Relaxed structures: amorphous In74Hf19W7 oxide

A learned potential made each cell by melting and quenching, and DFT then relaxed it at 0 K.

A cell of the glass, with its volume free (Hf7In28O65W3), relaxed in r2SCAN+rVV10:
103
Lattice="11.0508 0 0 0 11.0508 0 0 0 11.0508" pbc="T T T"
O 1.741 0.742 0.109
In 0.133 2.088 0.12
O 4.516 10.928 0.256
O 0.713 4.061 0.385
O 7.425 9.168 0.551
O 4.702 7.71 0.677
O 10.043 0.587 0.934
O 0.582 9.411 0.947
In 8.178 1.453 1.028
In 2.867 3.985 0.981
O 4.248 2.512 1.06
In 10.502 5.831 1.151
O 8.475 4.977 1.331
In 7.19 7.096 1.333
Hf 9.518 9.634 1.264
In 5.413 9.618 1.493
In 3.209 0.825 1.681
O 9.264 7.587 1.712
O 5.877 5.588 2.049
O 2.738 5.772 2.07
O 1.569 2.649 2.304
O 7.235 2.579 2.38
O 8.18 10.833 2.484
In 4.431 6.92 2.709
O 3.366 8.91 2.69
O 6.247 8.307 2.849
In 1.353 9.333 2.889
O 4.857 0.059 3.116
In 7.295 4.557 3.117
O 0.089 6.292 3.141
O 1.94 0.296 3.35
O 10.315 9.388 3.254
O 10.505 1.397 3.773
In 6.211 1.459 3.766
In 1.856 5.393 3.902
Hf 9.646 7.453 3.947
W 1.142 1.983 4.003
O 7.947 6.415 4.01
O 3.282 2.437 4.165
Hf 9.177 10.92 4.284
O 0.782 3.738 4.585
O 3.986 4.956 4.563
In 3.946 9.686 4.643
O 6.256 3.541 4.678
O 4.518 7.557 4.766
In 6.619 8.042 4.901
O 1.689 8.961 4.995
O 8.454 9.02 4.953
O 7.648 0.806 5.114
W 4.271 3.288 5.41
O 9.204 4.301 5.737
O 1.358 1.51 5.819
O 10.371 7.406 5.794
O 5.845 9.809 5.848
O 5.152 1.674 5.874
O 1.907 5.845 5.914
O 10.305 10.712 5.96
In 4.171 6.302 6.4
O 3.361 10.498 6.436
In 1.25 10.55 6.398
In 11.027 4.715 6.483
In 7.398 4.008 6.579
O 3.031 3.388 6.692
O 6.502 6.878 6.679
In 1.268 7.645 6.701
Hf 6.449 0.411 6.832
O 5.263 4.394 6.913
In 9.383 9.084 6.91
O 3.272 7.918 7.427
O 7.459 2.17 7.587
O 8.131 10.62 7.842
In 1.993 2.021 7.998
O 0.298 6.255 8.022
O 0.234 9.062 8.049
O 0.56 3.501 8.149
Hf 3.815 9.726 8.269
O 7.592 5.186 8.387
O 8.385 7.924 8.415
O 2.09 11.037 8.432
O 5.257 0.156 8.477
W 6.64 6.911 8.537
O 4.929 6.254 8.688
In 8.915 1.429 8.832
O 5.83 8.622 8.848
In 4.592 4.231 8.988
O 10.876 0.964 9.271
O 3.573 2.487 9.281
In 10.282 7.507 9.414
In 0.914 5.003 9.562
In 7.479 9.74 9.64
O 2.587 9.091 9.841
O 6.212 3.496 10.132
O 9.759 5.594 10.148
Hf 0.87 10.277 10.072
O 3.01 5.166 10.2
O 9.824 9.435 10.248
O 7.324 0.728 10.316
In 5.222 1.53 10.258
Hf 7.968 4.548 10.379
O 7.09 6.51 10.363
O 9.098 2.833 10.526
O 0.854 6.863 10.815
In 2.938 7.276 10.823

A cell of the glass, with its volume free (Hf7In28O62W2), relaxed in r2SCAN+rVV10:
99
Lattice="10.8817 0 0 0 10.8817 0 0 0 10.8817" pbc="T T T"
O 3.432 4.608 0.006
O 6.854 0.892 0.146
In 3.479 2.474 0.192
O 0.597 4.003 0.501
O 8.913 6.083 0.514
In 10.672 7.437 0.507
W 0.901 0.006 0.676
O 3.912 0.369 0.653
In 5.115 5.332 1.036
O 1.664 1.62 1.151
O 10.037 10.837 1.17
O 7.16 9.28 1.489
In 9.682 4.428 1.575
In 2.017 5.135 1.567
In 6.368 1.88 1.921
O 4.649 3.086 1.902
In 7.662 7.303 1.873
O 3.501 6.476 1.981
O 0.318 6.135 2.103
O 9.644 8.243 2.238
O 1.502 9.97 2.194
O 10.086 2.679 2.542
In 3.618 10.467 2.597
O 6.247 5.971 2.654
O 7.607 3.176 2.892
In 1.113 2.248 3.136
O 4.776 8.862 3.136
O 5.417 0.67 3.297
In 9.947 10.075 3.282
O 2.246 3.953 3.449
O 8.876 5.511 3.409
O 8.221 0.396 3.474
In 6.65 9.816 3.549
O 2.679 1.029 3.744
In 10.336 6.919 3.945
In 3.491 7.385 3.858
In 4.102 2.397 4.127
Hf 7.031 4.835 4.077
Hf 8.98 2.182 4.151
O 10.796 0.928 4.334
O 7.626 8.156 4.387
O 5.456 3.731 4.721
O 1.413 6.879 4.737
O 10.399 8.853 4.853
O 10.493 3.384 5.196
O 3.803 5.856 5.173
O 3.214 9.133 5.292
In 1.959 4.837 5.389
O 7.927 3.363 5.502
O 6.833 5.849 5.825
In 1.275 8.981 5.857
O 6.756 10.354 6.037
O 4.694 1.405 6.08
O 2.171 2.674 6.111
O 9.04 0.977 6.182
Hf 0.41 1.742 6.255
O 9.544 6.422 6.319
Hf 7.785 7.618 6.329
In 4.677 10.069 6.414
In 6.122 3.012 6.619
In 4.952 6.076 6.794
In 9.267 4.278 6.89
O 5.691 8.132 6.925
O 0.823 10.803 6.987
W 8.014 0.02 7.286
O 8.844 9.212 7.28
O 1.494 5.256 7.372
O 4.469 4.072 7.542
In 3.472 1.978 7.72
O 10.406 2.673 7.773
O 6.827 1.379 7.89
O 1.117 8.345 7.883
In 0.058 6.577 8.088
O 7.452 3.902 8.185
O 3.857 10.751 8.237
O 7.448 6.755 8.324
O 3.993 6.656 8.625
In 10.74 9.97 8.677
In 2.864 4.852 8.892
O 9.728 5.151 8.859
O 8.899 0.355 8.968
O 2.254 2.808 9.237
In 5.842 7.843 9.19
O 6.705 9.805 9.177
In 2.619 8.087 9.464
O 4.945 1.992 9.558
Hf 7.145 2.483 9.684
In 0.013 2.938 9.736
Hf 7.85 5.39 9.751
O 0.51 0.787 9.876
Hf 5.033 10.79 9.915
O 1.255 6.598 10.033
O 9.651 8.668 9.998
O 4.322 8.901 10.212
O 8.859 3.215 10.518
O 1.33 9.392 10.534
O 6.451 4.081 10.677
O 6.443 6.685 10.842
In 8.23 10.051 10.763

A cell of the glass, with its volume free (Hf7In26O62W3), relaxed in r2SCAN+rVV10:
98
Lattice="10.9127 0 0 0 10.9127 0 0 0 10.9127" pbc="T T T"
O 1.919 7.443 0.269
In 7.957 7.508 0.42
O 9.269 9.11 0.394
In 10.669 2.771 0.634
O 4.697 3.232 0.696
In 2.685 9.374 0.876
O 8.988 5.592 1.103
O 4.839 6.195 1.149
In 1.737 5.63 1.216
O 6.224 8.736 1.231
In 10.557 10.46 1.237
In 3.183 1.852 1.317
O 1.176 1.933 1.904
O 3.27 10.865 2.309
O 7.251 6.771 2.364
W 5.385 7.505 2.362
O 9.632 0.924 2.475
In 4.826 4.326 2.514
O 1.057 9.411 2.479
O 3.756 8.338 2.635
O 2.671 4.386 2.656
O 9.876 3.757 2.806
W 8.556 5.022 2.765
O 7.039 4.103 2.856
O 0.769 6.252 2.947
O 4.543 2.315 3.138
O 9.067 8.984 3.328
O 6.446 0.398 3.54
In 10.801 7.93 3.588
In 0.153 1.942 3.717
O 5.005 6.012 3.652
In 8.454 0.06 3.922
Hf 2.503 9.909 3.954
O 5.917 8.291 4.098
O 8.986 6.18 4.152
In 1.618 5.025 4.439
W 5.271 1.38 4.495
O 1.756 0.711 4.678
In 7.845 7.945 4.691
O 0.77 9.097 5.126
O 4.231 0.027 5.179
O 9.833 1.056 5.238
O 0.91 3.203 5.278
In 4.775 7.036 5.441
O 3.204 8.569 5.431
O 6.52 2.051 5.565
O 4.027 2.708 5.653
O 8.826 3.924 5.72
O 0.337 6.342 5.666
O 8.263 9.839 5.72
O 2.999 5.906 5.863
Hf 2.32 1.847 6.282
O 5.896 5.381 6.485
In 10.338 10.319 6.521
In 9.507 5.691 6.556
Hf 1.619 7.649 6.62
O 8.139 7.297 6.711
In 10.024 2.595 6.804
In 7.093 3.533 6.938
In 4.09 4.451 7.024
O 5.692 8.202 6.977
In 4.167 9.784 7.09
O 0.564 1.125 7.427
O 2.356 3.47 7.612
O 0.151 8.665 7.581
In 7.388 9.574 7.567
O 3.153 0.694 7.769
O 8.275 2.06 7.84
O 2.858 8.519 8.023
O 7.993 5.071 8.093
O 10.426 4.325 8.226
Hf 6.679 6.659 8.196
O 5.704 10.691 8.157
O 1.625 6.329 8.301
O 5.356 3.376 8.49
O 9.121 10.325 8.451
O 4.721 6.18 8.722
Hf 1.382 4.407 9.109
In 4.884 1.486 9.178
In 1.544 0.722 9.368
O 7.011 8.365 9.362
Hf 3.083 7.184 9.529
In 10.315 8.792 9.503
O 9.421 6.934 9.65
In 8.464 1.213 9.703
Hf 9.07 4.973 9.873
O 1.53 2.636 10.132
O 7.007 5.782 10.21
In 5.131 4.749 10.307
O 2.937 5.147 10.29
O 6.555 0.81 10.442
O 4.11 8.727 10.393
In 5.81 9.817 10.373
O 1.087 9.884 10.428
O 3.513 0.646 10.512
O 10.337 0.928 10.548
O 8.775 3.142 10.652
O 0.194 4.783 10.83

A cell of the glass, with its volume free (Hf7In28O62W2), relaxed in r2SCAN+rVV10:
99
Lattice="10.9328 0 0 0 10.9328 0 0 0 10.9328" pbc="T T T"
In 10.824 7.559 0.103
In 7.222 7.392 0.185
In 5.457 10.272 0.183
O 1.941 6.579 0.388
O 1.661 1.041 0.544
O 7.094 0.726 0.682
Hf 0.151 10.632 0.807
O 5.28 4.288 0.901
In 2.875 8.424 1.036
Hf 9.061 4.844 1.067
O 9.895 1.259 1.348
In 0.499 2.781 1.29
O 4.146 1.885 1.389
O 6.542 8.878 1.393
Hf 6.044 2.436 1.645
O 9.501 9.501 1.554
O 8.506 6.709 1.748
O 4.12 10.027 1.833
O 7.901 3.493 2.107
O 10.735 4.552 2.22
In 8.321 0.216 2.313
O 0.041 7.435 2.277
O 1.403 10.029 2.366
In 1.471 5.793 2.493
In 2.826 0.691 2.591
O 3.121 4.55 2.84
O 2.866 7.423 2.84
O 1.271 2.024 3.142
Hf 9.165 8.099 3.137
O 6.31 0.8 3.154
In 5.694 9.627 3.215
O 5.65 3.189 3.637
O 5.695 5.757 3.58
In 1.367 8.465 3.771
O 7.871 9.61 3.901
O 8.971 1.234 4.019
W 4.339 4.684 4.124
In 7.864 3.285 4.157
O 3.861 0.117 4.417
O 10.434 8.994 4.468
In 10.88 1.927 4.735
O 0.989 6.067 4.684
O 8.589 6.848 4.675
O 5.33 8.29 4.727
In 5.25 1.594 5.095
O 3.823 3.254 5.291
O 9.643 3.616 5.27
In 6.545 6.644 5.331
O 3.804 5.818 5.443
In 10.088 5.634 5.544
Hf 8.162 10.873 5.555
O 7.156 4.611 5.707
In 3.951 9.432 5.722
O 2.074 8.55 5.756
O 7.359 1.944 5.865
O 10.04 0.366 6.22
O 6.213 10.615 6.163
O 1.178 2.097 6.337
In 2.029 6.463 6.536
In 10.891 9.17 6.488
O 8.732 9.23 7.041
O 10.768 7.134 7.055
O 4.638 1.733 7.178
In 2.862 2.885 7.178
Hf 7.997 3.455 7.162
O 6.62 7.147 7.373
O 9.211 5.122 7.585
O 4.19 9.707 7.721
In 0.182 1.113 7.945
O 1.621 4.648 7.884
In 8.675 7.119 7.889
O 0.964 10.099 7.974
Hf 5.653 0.318 8.068
O 9.643 2.628 8.233
O 3.165 6.906 8.241
O 6.618 4.027 8.439
O 7.531 0.926 8.518
In 5.006 7.864 8.596
O 2.152 1.504 8.764
In 10.739 4.274 9.046
In 8.476 9.952 9.001
In 2.624 10.238 9.14
O 6.428 9.462 9.322
O 4.151 3.996 9.408
In 2.635 5.479 9.708
O 9.992 0.185 9.837
O 4.489 0.656 9.765
O 8.883 8.034 9.826
W 5.898 4.519 10.119
O 5.463 6.428 10.105
O 3.9 8.921 10.247
In 8.56 1.773 10.263
O 10.262 5.75 10.437
In 3.157 2.262 10.47
O 6.767 2.892 10.631
O 1.629 3.769 10.648
O 7.596 5.358 10.594
O 1.132 9.183 10.653
O 9.78 3.345 10.777

A cell of the glass, with its volume free (Hf7In26O62W3), relaxed in r2SCAN+rVV10:
98
Lattice="10.8111 0 0 0 10.8111 0 0 0 10.8111" pbc="T T T"
O 0.565 7.407 0.048
In 10.018 1.53 0.235
O 0.711 10.663 0.203
O 3.867 3.176 0.293
O 6.774 5.908 0.361
Hf 4.78 9.469 0.365
In 4.785 6.013 0.488
O 3.31 0.1 0.642
In 10.171 9.056 0.623
Hf 7.752 4.129 0.699
O 8.736 10.679 0.77
O 1.004 4.867 1.192
O 1.081 2.167 1.272
O 9.298 5.647 1.297
O 3.977 7.791 1.296
In 1.998 6.861 1.529
O 6.5 2.808 1.599
O 8.441 8.108 1.784
O 9.097 2.679 1.944
Hf 1.816 0.227 2.085
O 5.755 9.883 2.09
In 4.606 3.104 2.27
In 0.059 3.59 2.533
O 0.393 9.565 2.458
In 7.719 10.203 2.502
O 4.314 5.163 2.577
O 7.467 4.988 2.781
W 8.69 6.595 2.789
O 3.492 1.577 3.014
In 7.59 2.797 3.434
O 3.049 9.892 3.358
O 1.909 6.915 3.64
O 10.054 7.248 3.716
In 4.912 0.091 3.753
O 1.678 3.546 3.767
O 0.952 0.924 3.916
O 9.779 4.776 3.899
O 6.905 0.892 3.974
O 7.329 7.075 4.074
In 2.84 5.197 4.227
In 5.895 5.53 4.186
O 5.756 3.429 4.3
O 8.606 9.843 4.342
In 10.69 10.005 4.494
Hf 2.42 1.967 4.849
In 3.207 8.419 4.771
O 9.083 2.492 4.946
O 4.301 6.64 5.062
O 5.429 9.357 5.1
O 4.2 1.057 5.645
O 3.35 3.742 5.591
In 0.283 7.016 5.613
In 7.397 8.548 5.646
O 1.235 8.845 5.585
W 9.729 4.134 5.677
In 8.016 0.805 5.918
O 0.59 5.017 6.011
O 8.403 5.126 6.128
O 9.329 8.013 6.304
In 5.212 3.005 6.37
O 5.674 5.162 6.46
O 9.902 10.784 6.495
O 1.457 2.176 6.571
O 3.921 8.326 6.994
In 4.902 10.251 7.02
O 7.049 2.313 7.075
W 4.825 6.613 7.206
O 9.935 3.219 7.326
O 6.511 7.527 7.253
O 7.055 10.24 7.269
O 3.047 5.952 7.435
In 2.25 3.944 7.474
In 0.074 1.355 7.843
Hf 10.265 8.987 7.775
O 0.557 7.357 7.935
O 4.145 3.286 8.178
O 0.942 10.235 8.282
O 3.961 0.475 8.531
In 8.253 3.358 8.532
O 8.631 5.598 9.027
O 5.079 6.394 9.004
O 9.121 1.155 9.103
O 1.152 4.654 9.124
In 2.263 7.116 9.084
In 7.26 7.07 9.327
O 1.527 1.981 9.438
O 9.086 8.813 9.402
In 7.599 10.452 9.515
In 5.053 2.138 9.642
Hf 2.333 10.771 9.601
O 3.128 8.885 9.767
O 6.74 3.403 9.881
O 6.33 8.724 10.093
In 10.375 5.59 10.157
O 5.911 0.43 10.392
O 9.498 3.545 10.394
O 2.886 5.739 10.629
Hf 1.97 3.587 10.693

A cell of the glass, with its volume free (Hf7In28O65W3), relaxed in r2SCAN+rVV10:
103
Lattice="11.076 0 0 0 11.076 0 0 0 11.076" pbc="T T T"
In 10.208 8.031 0.134
In 4.281 2.148 0.249
O 2.438 1.369 0.295
O 3.135 5.876 0.298
O 5.301 7.575 0.385
In 7.196 8.647 0.404
Hf 9.807 0.264 0.496
In 5.201 5.399 0.618
O 0.247 6.358 0.582
In 1.94 10.454 0.579
In 10.678 4.215 0.745
O 2.488 8.429 0.903
O 6.142 1.8 1.096
O 7.001 4.407 1.221
O 0.013 9.744 1.339
O 10.445 2.07 1.37
Hf 1.836 6.624 1.77
O 8.74 7.803 1.846
O 4.258 3.654 1.926
O 6.217 9.666 1.9
In 4.368 8.864 2.094
O 3.438 10.753 2.113
O 8.809 10.86 2.182
O 9.687 4.66 2.476
In 8.06 5.949 2.512
In 6.809 0.367 2.735
O 1.487 4.865 2.815
Hf 6.095 3.361 2.912
O 7.838 2.274 2.994
O 6.011 5.69 2.95
O 3.555 7.132 2.951
In 10.086 9.338 3.123
O 2.012 1.551 3.3
O 0.53 7.504 3.262
In 9.875 2.062 3.376
In 2.82 3.411 3.529
O 5.113 1.648 3.714
W 2.887 0.042 3.916
In 10.841 5.474 4.04
O 1.486 10.018 4.091
O 4.229 9.714 4.279
Hf 4.748 6.435 4.382
O 10.058 0.372 4.537
O 8.722 5.877 4.63
O 3.998 4.637 4.716
O 10.318 3.491 4.945
O 6.568 3.658 4.852
O 9.273 8.943 4.934
O 6.894 10.882 4.857
In 1.627 8.072 5.04
O 6.173 7.592 5.175
O 3.233 0.756 5.535
In 6.047 1.692 5.664
In 8.332 4.025 5.749
O 0.81 6.125 5.707
O 3.367 7.152 5.727
Hf 8.723 10.753 5.816
In 8.141 7.455 5.863
O 2.172 3.145 5.982
In 5.484 9.431 5.991
O 8.081 1.691 6.399
In 2.695 5.205 6.381
O 0.85 8.82 6.777
In 0.254 3.445 6.873
O 7.492 9.217 6.957
O 5.173 0.202 7.129
O 5.041 2.936 7.136
O 6.821 5.102 7.2
Hf 3.351 1.73 7.342
O 9.316 4.015 7.579
O 9.268 6.972 7.585
O 9.538 10.703 7.711
In 0.408 7.064 7.838
O 1.062 5.037 8.023
O 4.059 5.207 8.018
O 4.536 8.979 7.961
O 10.99 1.837 8.125
O 2.313 0.27 8.213
In 0.512 10.351 8.169
In 8.887 1.958 8.314
W 5.693 4.31 8.386
O 2.553 3.027 8.607
In 8.691 8.959 8.695
O 6.902 2.983 9.017
In 8.474 5.551 8.989
W 4.892 10.502 8.968
O 2.236 6.891 9.073
O 10.85 8.543 9.247
O 4.578 1.218 9.306
Hf 2.534 4.872 9.579
O 6.344 5.529 9.67
O 6.44 10.046 9.707
In 1.227 1.909 9.784
O 8.352 7.339 10.145
O 4.493 3.936 10.169
In 3.61 7.848 10.153
O 0.359 0.031 10.272
O 8.732 1.332 10.263
O 3.698 9.959 10.29
O 9.159 4.204 10.408
O 1.208 3.83 10.677
O 8.854 9.733 10.718
In 7.615 2.88 11.048
